Relaxed crystal structures

RbK2CrF6 (Fm-3m), relaxed in r2SCAN+U:
{"group": "Fm-3m", "cell": {"a": 8.966}, "sites": [["K", "8c", 0.25, 0.25, 0.25], ["Rb", "4a", 0, 0, 0], ["Cr", "4b", 0.5, 0.5, 0.5], ["F", "24e", 0.2873, 0, 0]]}

Rb2AgCrF6 (Fm-3m), relaxed in r2SCAN+U:
{"group": "Fm-3m", "cell": {"a": 8.614}, "sites": [["Rb", "8c", 0.25, 0.25, 0.25], ["Ag", "4a", 0, 0, 0], ["Cr", "4b", 0.5, 0.5, 0.5], ["F", "24e", 0.2774, 0, 0]]}
